Relaxed structures: amorphous Ag10Se50Te40

A learned potential made each cell by melting and quenching, and DFT then relaxed it at 0 K.

A cell of the glass, with its volume free (Ag10Se50Te40), relaxed in r2SCAN+rVV10:
100
Lattice="14.4253 0 0 0 14.4253 0 0 0 14.4253" pbc="T T T"
Se 4.277 7.725 0.464
Se 2.698 4.905 0.761
Se 8.041 8.233 0.971
Se 11.445 13.069 1.11
Te 11.841 6.765 1.431
Te 0.547 3.771 1.473
Se 4.684 3.81 1.47
Se 8.736 5.316 1.651
Ag 4.38 9.962 1.813
Se 14.299 6.985 2.08
Se 1.855 10.656 2.14
Te 2.826 0.564 2.426
Te 8.588 11.263 2.529
Te 11.503 2.397 2.614
Se 8.986 13.76 2.639
Se 9.022 3.243 2.719
Se 14.191 0.772 2.836
Te 5.566 14.299 2.823
Te 13.42 12.783 2.965
Se 6.291 10.454 3.525
Se 5.901 6.628 3.616
Se 5.115 4.405 3.715
Te 3.572 7.775 3.936
Te 0.37 8.84 3.919
Se 9.709 7.614 4.106
Te 2.074 12.175 4.219
Ag 10.534 0.375 4.54
Se 12.295 3.915 4.506
Te 10.73 9.993 4.629
Te 6.903 1.624 4.802
Ag 5.054 12.324 4.823
Se 12.1 12.699 5.119
Te 1.259 4.76 5.306
Te 3.068 1.561 5.79
Se 13.515 7.337 5.781
Te 8.103 13.859 6.009
Se 3.038 6.496 6.196
Se 8.777 7.232 6.235
Se 1.501 10.583 6.217
Se 0.537 1.183 6.326
Te 11.471 2.221 6.409
Se 12.037 9.007 6.68
Se 4.072 13.842 6.707
Te 6.144 5.09 6.757
Se 7.268 10.096 6.777
Te 4.605 10.258 6.822
Te 8.476 3.394 6.997
Se 10.047 5.503 7.144
Ag 13.432 11.181 7.109
Ag 1.183 8.031 7.392
Te 14.335 4.637 7.8
Se 10.418 12.17 8.205
Te 4.621 3.118 8.338
Se 0.419 2.099 8.472
Te 6.982 14.35 8.529
Te 11.33 0.063 8.726
Se 14.405 13.043 8.687
Ag 2.498 4.832 8.835
Ag 2.646 13.307 8.869
Te 8.104 9.555 9.099
Se 4.235 11.173 9.164
Te 7.367 6.608 9.39
Ag 11.759 10.334 9.555
Se 9.041 1.037 9.675
Se 12.525 7.753 9.863
Te 0.488 8.649 9.91
Te 5.019 8.004 10.132
Ag 6.634 11.867 10.181
Te 6.439 3.719 10.435
Te 3.161 1.028 10.499
Te 12.241 4.748 10.468
Te 14.034 11.619 10.754
Te 3.006 6.291 11.079
Te 9.193 12.621 11.214
Se 11.783 2.288 11.419
Se 9.015 7.107 11.476
Se 5.286 14.387 11.473
Se 1.055 3.238 11.988
Se 12.901 13.782 12.048
Te 10.329 10.295 12.14
Se 14.125 5.163 12.225
Se 2.689 9.763 12.175
Se 9.341 4.917 12.337
Te 4.654 4.397 12.402
Se 6.271 10.7 12.77
Se 2.812 11.93 13.004
Te 12.066 7.434 13.076
Se 8.331 1.323 13.389
Se 13.467 9.531 13.541
Te 6.376 7.853 13.605
Te 5.78 1.244 13.671
Se 12 2.701 13.744
Se 8.926 13.468 13.668
Te 0.089 1.727 13.966
Se 7.705 4.662 14.039
Te 1.377 8.494 14.042
Se 13.413 12.728 14.083
Se 2.785 0.448 14.288
Ag 8.672 10.569 14.27
Se 4.892 11.786 14.267

A cell of the glass, with its volume free (Ag10Se50Te40), relaxed in r2SCAN+rVV10:
100
Lattice="14.4373 0 0 0 14.4373 0 0 0 14.4373" pbc="T T T"
Se 0.992 0.453 0.537
Te 7.493 11.358 0.553
Se 4.576 4.797 0.686
Ag 11.537 13.793 0.656
Se 9.729 5.891 0.815
Te 10.686 9.722 0.844
Te 12.914 7.943 1.157
Se 8.56 2.757 1.266
Te 12.895 3.646 1.277
Se 12.824 11.587 1.461
Se 4.994 1.703 1.579
Se 1.288 6.051 1.987
Te 2.925 8.223 2.1
Se 9.399 13.475 2.053
Te 0.869 12.783 2.287
Se 4.04 10.891 2.496
Ag 11.509 5.675 2.855
Te 7.216 6.175 2.869
Te 12.5 1.489 2.999
Te 6.551 10.269 2.971
Se 2.189 2.979 3.111
Ag 9.627 1.827 3.429
Se 5.851 0.795 3.57
Se 2.925 13.768 3.585
Se 10.486 12.667 3.988
Te 9.43 9.606 4.122
Te 0.964 4.972 4.319
Se 13.219 7.058 4.269
Te 1.216 10.049 4.321
Se 7.22 2.459 4.423
Te 4.944 6.244 4.481
Se 8.992 7.032 4.483
Se 1.993 1.193 4.677
Se 10.692 4.087 4.868
Se 12.646 2.885 5.206
Se 10.251 0.1 5.408
Se 13.633 13.057 5.471
Ag 5.564 8.737 5.622
Se 3.45 10.468 5.667
Se 13.81 10.718 5.921
Se 7.097 12.492 6.041
Te 5.509 3.748 6.198
Te 11.857 7.623 6.353
Te 7.896 10.066 6.53
Se 1.821 7.136 6.811
Se 8.583 13.925 7.088
Te 1.903 3.21 7.252
Se 5.587 1.342 7.618
Te 14.335 14.11 7.638
Te 7.915 5.188 7.771
Ag 3.582 5.386 7.807
Se 5.641 7.033 7.847
Se 2.866 9.639 7.84
Se 9.908 3.246 7.882
Te 12.669 5.413 7.891
Te 10.934 11.785 8.23
Te 3.205 1.032 8.554
Se 9.345 7.291 8.627
Se 11.988 14.006 8.833
Te 0.349 6.91 8.882
Se 4.036 11.492 9.037
Te 12.571 9.91 9.363
Te 6.379 10.445 9.499
Te 0.296 3.644 9.727
Ag 6.93 1.708 9.909
Se 5.746 7.974 10.021
Se 7.003 13.45 10.013
Te 9.694 2.176 10.206
Se 3.992 4.109 10.244
Se 0.717 1.209 10.433
Ag 4.522 13.687 10.676
Te 6.531 4.364 10.825
Te 0.758 11.573 10.907
Te 2.43 9.347 11.038
Te 9.231 7.399 11.239
Se 9.098 10.037 11.43
Se 11.757 7.314 11.599
Se 12.948 14.131 11.745
Se 9.589 4.188 11.767
Se 2.906 5.574 11.79
Se 2.461 13.126 12.095
Te 11.643 10.233 12.152
Se 7.811 13.167 12.183
Se 4.859 1.407 12.336
Se 13.742 4.275 12.292
Se 10.995 12.853 12.335
Te 0.61 7.741 12.418
Ag 2.214 1.524 12.657
Te 5.391 10.337 13.337
Te 1.564 4.102 13.467
Te 6.705 4.64 13.678
Ag 12.124 5.92 13.808
Se 13.36 0.796 13.913
Se 8.509 1.099 14.047
Te 6.032 0.079 14.123
Ag 10.65 3.454 14.106
Te 14.373 9.95 14.182
Te 4.594 7.343 14.432
Se 8.892 7.924 14.374
Te 3.365 11.945 14.425

A cell of the glass, with its volume free (Ag10Se50Te40), relaxed in r2SCAN+rVV10:
100
Lattice="14.3774 0 0 0 14.3774 0 0 0 14.3774" pbc="T T T"
Se 5.858 14.17 0.059
Te 5.746 3.696 0.179
Se 1.107 12.726 0.196
Te 4.58 11.555 0.266
Se 9.64 0.152 0.423
Se 8.277 3.885 0.402
Se 8.464 9.037 0.353
Se 4.817 7.266 0.516
Te 2.967 9.097 0.711
Se 11.242 11 0.813
Se 0.092 7.303 0.917
Se 0.869 2.004 1.885
Te 13.423 10.486 2.051
Se 1.198 5.672 2.191
Se 4.95 2.566 2.335
Te 2.001 13.826 2.414
Se 10.769 0.408 2.475
Se 8.063 11.969 2.511
Te 6.557 14.041 2.474
Se 11.191 3.516 2.659
Te 8.28 6.369 2.731
Te 11.391 6.064 3.194
Te 6.102 9.825 3.566
Se 3.451 11.665 3.553
Te 9.013 2.08 3.679
Ag 13.281 2.259 3.658
Se 12.065 9.112 3.818
Te 13.681 12.743 3.957
Se 4.565 7.771 4.063
Te 13.985 5.459 4.232
Te 4.997 4.115 4.502
Se 7.699 4.63 4.514
Te 8.395 8.545 4.48
Te 1.543 10.076 4.641
Se 2.265 3.614 4.778
Te 11.239 12.041 5.275
Te 6.441 1.26 5.624
Te 13.728 8.102 5.647
Se 10.709 0.233 5.697
Te 2.353 0.511 5.676
Se 14.127 0.793 5.695
Se 7.273 13.192 5.75
Ag 4.852 12.096 5.818
Se 3.326 8.658 5.853
Te 10.187 4.309 6.608
Se 2.496 12.768 7.077
Te 1.632 4.049 7.201
Se 12.63 4.327 7.242
Te 10.453 8.091 7.355
Se 5.384 4.817 7.496
Se 6.569 6.841 7.473
Te 7.976 9.893 7.718
Te 12.236 10.24 7.825
Se 10.978 0.8 7.951
Ag 7.046 2.471 8.018
Se 1.127 7.633 8.025
Se 5.515 10.934 8.195
Te 3.244 1.977 8.278
Te 13.425 2.072 8.377
Te 8.245 13.826 8.489
Ag 3.24 5.966 8.647
Se 9.021 4.178 8.858
Se 5.798 13.107 9.089
Te 13.322 13.283 9.256
Se 13.735 6.764 9.403
Te 1.212 10.158 9.371
Ag 9.534 11.413 9.453
Ag 2.973 13.746 9.465
Te 6.636 7.497 10.006
Te 9.995 7.214 10.097
Se 0.367 4.869 10.302
Se 3.726 3.538 10.4
Ag 13.094 9.564 10.428
Se 4.122 7.548 10.538
Se 12.185 1.849 10.839
Te 6.564 1.973 10.812
Se 0.888 12.543 10.752
Se 11.294 12.859 10.815
Se 8.499 0.358 11.01
Se 10.572 9.501 11.053
Te 11.1 4.103 11.154
Se 6.806 5.132 11.181
Se 4.42 0.227 11.507
Se 7.28 10.858 11.594
Te 4.745 11.108 11.89
Se 3.04 2.042 12.151
Te 2.003 9.276 12.262
Ag 4.364 5.715 12.496
Ag 8.851 5.796 12.573
Te 0.51 6.214 12.786
Ag 12.201 11.458 12.774
Se 13.893 9.411 12.993
Se 10.878 6.899 13.638
Se 6.684 7.997 13.599
Se 9.612 2.182 13.656
Se 2.227 4.614 13.651
Te 12.31 4.814 13.658
Te 14.314 1.876 13.894
Te 7.945 11.526 14.171
Te 13.142 13.785 14.364

A cell of the glass, with its volume free (Ag10Se50Te40), relaxed in r2SCAN+rVV10:
100
Lattice="14.4496 0 0 0 14.4496 0 0 0 14.4496" pbc="T T T"
Te 3.021 6.235 0.339
Te 11.215 6.812 0.336
Se 6.6 11.584 0.359
Se 5.033 9.844 0.474
Se 13.443 3.198 0.911
Te 2.691 10.77 1.436
Te 0.795 7.2 1.657
Ag 6.017 13.716 1.728
Se 6.461 6.927 1.858
Te 8.768 0.053 2.009
Se 8.027 5.156 1.997
Se 3.758 4.542 2.075
Te 10.583 11.134 2.151
Te 5.755 1.961 2.273
Te 8.072 8.945 2.38
Te 3.323 13.292 2.41
Te 1.552 2.868 2.562
Te 14.27 11.671 2.567
Se 12.643 9.713 3.006
Se 10.505 3.23 3.189
Te 14.152 0.744 3.49
Ag 11.295 0.82 3.463
Se 2.201 8.223 3.575
Ag 7.899 2.934 3.761
Te 10.563 7.263 3.781
Se 3.714 1.784 3.964
Se 7.482 11.592 4.248
Se 10.938 13.066 4.753
Se 12.435 5.859 4.881
Se 4.187 12.838 4.907
Se 0.848 11.822 5.024
Te 5.385 5.642 5.11
Se 1.465 6.633 5.226
Se 7.319 0.724 5.288
Se 11.098 3.944 5.339
Se 6.476 9.74 5.328
Se 7.784 5.05 5.397
Te 3.914 10.432 5.462
Se 9.195 7.902 5.87
Te 8.376 13.062 6.237
Te 14.052 1.108 6.304
Ag 4.992 0.811 6.383
Se 10.124 10.041 6.507
Te 13.608 10.654 6.465
Se 4.439 3.607 6.677
Te 1.001 3.456 6.799
Se 5.234 7.468 6.814
Se 12.163 12.901 6.764
Se 0.806 8.099 6.909
Se 1.545 13.428 7.564
Se 6.348 12.244 7.894
Te 12.966 4.179 8.012
Se 10.231 0.901 8.131
Te 8.608 2.885 8.08
Se 3.349 0.226 8.288
Ag 2.991 8.501 8.302
Se 4.767 4.46 8.817
Se 9.843 9.859 8.822
Te 10.06 5.387 8.901
Te 1.827 11.027 8.953
Te 2.471 5.741 9.086
Te 11.731 7.89 9.176
Ag 12.477 1.76 9.278
Ag 7.289 10.156 9.349
Se 6.71 14.09 9.337
Se 13.775 5.886 9.728
Te 6.639 7.186 9.782
Se 4.975 9.095 9.916
Te 9.157 13.608 10.194
Te 2.141 2.016 10.309
Se 7.595 2.981 10.433
Te 14.232 14.396 10.445
Se 3.624 11.928 10.477
Te 12.204 12.231 10.903
Ag 8.968 5.191 11.531
Se 11.44 2.661 11.59
Ag 11.785 5.185 11.6
Se 8.152 11.495 11.578
Se 2.506 5.533 11.672
Se 11.199 7.766 11.686
Se 3.883 0.818 11.958
Te 14.382 8.61 11.997
Se 1.026 3.534 12.121
Ag 9.033 1.636 12.169
Te 6.512 6.501 12.516
Te 2.649 8.958 12.552
Se 2.593 11.516 12.58
Te 5.409 3.872 12.701
Se 6.4 12.632 12.68
Te 13.528 1.33 12.938
Te 12.777 12.18 13.576
Se 7.161 2.469 13.911
Te 13.491 5.311 13.996
Se 13.675 9.7 14.138
Te 10.254 0.227 14.198
Te 2.919 1.43 14.239
Se 10.208 10.556 14.182
Se 0.987 14.223 14.219
Te 9.49 4.586 14.326
Se 8.651 8.669 14.336

A cell of the glass, with its volume free (Ag10Se50Te40), relaxed in r2SCAN+rVV10:
100
Lattice="14.3974 0 0 0 14.3974 0 0 0 14.3974" pbc="T T T"
Te 9.912 1.823 0.301
Se 10.511 10.931 0.538
Se 13.148 7.872 0.606
Te 1.525 1.257 0.652
Te 8.149 8.097 0.816
Te 5.787 14.322 0.865
Te 8.356 12.955 0.959
Te 3.69 6.322 1.113
Ag 2.741 3.691 1.48
Ag 11.089 6.382 1.474
Se 0.067 11.464 1.595
Te 6.945 3.713 1.891
Ag 6.392 6.379 1.931
Ag 7.476 10.56 2.01
Se 0.556 5.226 2.13
Te 4.759 9.915 2.152
Te 11.915 14.342 2.306
Te 0.869 8.982 2.393
Se 2.43 13.879 2.373
Te 12.617 4.11 2.659
Te 11.503 9.94 2.78
Te 4.618 2.517 3.179
Te 10.094 1.91 3.261
Te 9.882 7.781 3.531
Te 7.497 0.024 3.72
Se 3.305 6.7 3.715
Te 14.298 1.977 3.81
Se 2.721 10.54 3.84
Se 5.323 7.837 4.172
Se 2.523 0.664 4.423
Se 13.689 8.724 4.44
Se 12.529 12.999 4.36
Se 8.106 10.256 4.576
Ag 10.252 11.763 4.573
Se 5.395 13.09 4.576
Se 1.445 3.66 5.144
Se 4.828 4.052 5.239
Se 0.184 5.565 5.637
Te 0.447 10.981 5.665
Te 11.642 4.651 5.801
Se 7.971 6.279 5.807
Ag 12.897 0.713 5.907
Se 9.02 4.172 5.943
Ag 4.386 9.66 5.924
Se 6.52 11.463 5.883
Se 8.969 13.704 5.89
Se 10.316 1.258 6.028
Se 6.021 2.47 6.583
Se 2.427 12.601 6.788
Se 10.62 10.04 6.949
Te 4.067 0.959 7.331
Te 2.681 7.36 7.433
Se 12.231 8.363 7.555
Se 4.785 6.067 7.713
Se 14.335 1.388 7.923
Ag 0.383 5.709 8.201
Te 14.375 9.622 8.207
Te 8.88 6.731 8.269
Se 12.096 5.174 8.355
Se 12.485 12.579 8.566
Te 4.09 9.61 8.72
Se 7.405 8.726 8.791
Te 9.034 10.805 8.778
Se 7.689 0.673 8.851
Se 2.42 11.566 8.902
Te 2.833 2.854 9.014
Se 14.373 13.781 9.206
Se 10.724 13.925 9.48
Te 6.685 4.523 9.618
Te 12.775 2.957 9.757
Se 6.017 11.801 9.918
Te 8.577 2.531 10.311
Te 5.435 14.275 10.254
Se 0.92 5.13 10.636
Se 4.756 2.978 10.658
Se 11.571 9.81 10.982
Se 9.912 6.563 11.134
Te 13.887 8.599 11.195
Se 2.297 6.97 11.264
Se 2.884 13.831 11.618
Se 5.922 7.249 11.784
Te 13.744 0.964 11.879
Te 1.034 10.817 11.964
Te 11.286 13.89 11.956
Te 12.086 4.712 12.189
Ag 7.74 5.256 12.281
Se 10.255 8.527 12.427
Se 4.066 5.936 12.533
Ag 5.946 11.404 12.501
Se 8.213 12.824 12.717
Te 7.104 1.067 12.947
Se 3.288 1.203 13.152
Se 6.305 8.918 13.386
Se 13.437 2.85 13.577
Te 2.582 9.336 13.798
Se 6.113 3.555 13.862
Te 13.012 11.449 13.969
Te 9.892 4.548 14.1
Se 0.132 6.093 14.381
Te 3.958 11.758 14.391

A cell of the glass, with its volume free (Ag10Se50Te40), relaxed in r2SCAN+rVV10:
100
Lattice="14.4838 0 0 0 14.4838 0 0 0 14.4838" pbc="T T T"
Se 9.994 0.54 0.12
Te 11.252 2.971 0.499
Se 6.46 3.276 0.533
Se 6.705 13.468 0.539
Te 3.022 9.106 0.66
Se 13.558 1.478 0.899
Te 13.271 5.275 0.891
Se 3.254 5.636 1.06
Te 5.919 5.937 1.146
Se 9.249 6.345 1.219
Se 8.884 10.992 1.292
Te 5.752 8.926 1.52
Se 4.634 12.702 1.527
Se 2.69 3.342 1.77
Te 11.489 7.491 2.178
Ag 14.086 8.881 2.415
Se 1.536 11.679 2.65
Te 9.886 14.403 2.655
Ag 2.128 7.673 2.82
Te 1.233 14.193 2.884
Te 6.613 2.779 2.997
Se 12.604 11.018 3.011
Te 10.374 10.015 3.307
Se 13.586 4.191 3.39
Ag 7.296 0.08 3.573
Se 10.843 2.058 3.58
Se 5.21 13.065 3.806
Te 1.368 3.045 3.925
Te 8.946 4.019 3.904
Ag 6.257 5.538 4.131
Te 6.652 10.603 4.34
Se 13.503 14.275 4.251
Se 3.866 6.633 4.588
Te 0.098 7.129 4.625
Te 8.015 7.676 4.657
Ag 11.648 6.437 4.776
Te 2.652 10.547 4.883
Se 9.935 12.473 5.406
Se 4.432 1.537 5.571
Se 13.908 1.422 5.925
Ag 2.034 5.185 5.872
Se 8.031 1.13 6.02
Te 0.467 9.505 6.117
Se 11.168 8.876 6.42
Se 7.934 11.455 6.358
Te 11.316 4.328 6.469
Te 4.432 8.265 6.508
Se 6.308 4.472 6.73
Se 10 14.467 6.675
Te 1.302 14.254 6.779
Te 3.916 3.351 7.229
Te 8.834 7.935 7.242
Te 6.12 0.337 7.683
Te 3.522 12.356 7.948
Se 0.603 4.438 7.964
Se 12.319 13.178 8.155
Te 13.947 6.608 8.287
Se 3.155 7.078 8.3
Se 1.951 1.41 8.611
Se 11.531 5.639 8.61
Te 6.49 6.157 8.643
Se 1.141 11.731 8.721
Te 11.925 9.407 8.823
Se 10.528 1.888 9.098
Te 6.242 10.671 9.218
Te 10.441 11.655 9.324
Se 7.831 13.73 9.442
Se 12.433 0.535 9.573
Se 8.502 5.165 9.927
Ag 4.377 8.781 9.891
Te 3.772 14.259 9.987
Se 8.864 1.02 10.57
Se 8.24 9.809 10.552
Te 1.954 10.038 10.612
Se 6.1 2.587 10.744
Te 3.708 3.529 10.783
Te 0.018 8.007 11.285
Se 1.697 6.127 11.443
Se 5.726 12.768 11.553
Te 13.665 4.201 11.776
Se 7.378 4.267 11.793
Se 12.842 11.314 11.919
Se 0.71 0.127 12.005
Se 5.495 7.585 11.955
Te 11.208 2.881 12.196
Ag 1.859 12.06 12.589
Te 11.071 9.362 12.711
Se 12.547 6.267 12.784
Se 4.393 11.48 13.022
Te 6.746 9.405 13.144
Se 6.126 0.263 13.203
Se 3.063 2.854 13.191
Ag 3.242 7.166 13.248
Se 2.654 0.486 13.29
Te 8.923 7.42 13.382
Te 13.024 14.299 13.55
Ag 0.59 3.351 14.143
Te 14.186 11.334 14.148
Se 10.366 11.504 14.092
Se 0.214 8.8 14.269
